Relaxed structures: GaSb/In0.3125Al0.6875As on In0.625Al0.375As(001)

Each layer is strained to the substrate's lattice, and an alloy is one quasirandom cell.

A superlattice of the two layers (Al15As24Ga24In9Sb24), relaxed in r2SCAN:
96
Lattice="8.3835 0 0 0 8.3835 0 0 0 35.7758" pbc="T T T"
Ga 0.03 4.209 0.82
Ga 4.165 4.21 0.836
Ga 0.028 8.365 0.778
Ga 4.166 8.366 0.826
Sb 6.3 0.001 2.338
Sb 2.093 4.212 2.416
Sb 6.293 4.191 2.354
Sb 2.085 8.363 2.396
Ga 2.092 2.091 3.933
Ga 6.292 2.092 3.911
Ga 6.292 6.291 3.91
Ga 2.092 6.292 3.976
Sb 4.198 2.093 5.484
Sb 8.378 2.095 5.49
Sb 4.209 6.29 5.498
Sb 8.367 6.289 5.503
Ga 4.199 0.003 7.055
Ga 8.377 0.003 7.055
Ga 4.199 4.188 7.053
Ga 8.377 4.188 7.054
Sb 2.095 -0.001 8.608
Sb 6.289 0.001 8.618
Sb 2.094 4.192 8.612
Sb 6.29 4.19 8.622
Ga 2.091 2.093 10.172
Ga 6.292 2.093 10.176
Ga 2.092 6.29 10.176
Ga 6.292 6.29 10.179
Sb 4.194 2.094 11.723
Sb 8.381 2.085 11.743
Sb 4.192 6.289 11.732
Sb -0.001 6.297 11.751
Ga 4.197 0.005 13.287
Ga 8.378 0.004 13.335
Ga 4.197 4.186 13.281
Ga 8.376 4.186 13.293
Sb 2.1 4.18 14.832
Sb 2.12 0.013 14.866
Sb 6.262 0.004 14.887
Sb 6.28 4.19 14.855
Ga 2.12 2.112 16.431
Ga 6.257 2.111 16.444
Ga 2.121 6.274 16.383
Ga 6.258 6.275 16.435
Sb 0.003 2.095 17.943
Sb 0.023 6.288 17.904
Sb 4.182 2.19 18.042
Sb 4.163 6.195 18.002
In 0.03 4.21 19.705
Al 4.161 4.212 19.736
In 0.036 8.365 19.708
In 4.157 8.366 19.698
As 6.197 4.289 21.121
As 2.184 4.191 21.241
As 6.287 8.289 21.201
As 2.099 0.003 21.324
Al 2.109 2.109 22.63
In 6.274 2.113 22.605
Al 2.11 6.275 22.617
Al 6.274 6.274 22.572
As 8.362 6.273 23.932
As 4.214 6.286 23.953
As 0.091 2.104 24.053
As 4.098 2.096 24.076
Al 4.197 4.223 25.337
Al 8.377 4.221 25.334
Al 8.377 8.349 25.337
Al 4.196 8.351 25.34
As 2.096 4.302 26.626
As 2.105 8.275 26.65
As 6.274 0 26.716
As 6.286 4.19 26.693
In 2.115 2.11 28.075
Al 6.27 2.111 28.076
Al 2.111 6.273 28.066
Al 6.272 6.272 28.062
As 0.008 6.286 29.346
As 4.182 6.19 29.431
As 8.282 2.094 29.47
As 4.295 2.192 29.553
Al 4.196 4.23 30.949
In 0.004 4.231 30.964
In 0.004 8.34 30.963
In 4.192 8.345 30.954
As 2.203 4.197 32.438
As 6.185 4.317 32.394
As 2.102 0 32.537
As 6.287 8.268 32.496
Al 2.118 2.119 33.827
In 6.27 2.125 33.841
Al 2.118 6.269 33.829
Al 6.269 6.266 33.876
As 0.106 2.118 35.249
As 0.016 6.262 35.175
As 4.179 6.283 35.22
As 4.088 2.101 35.294
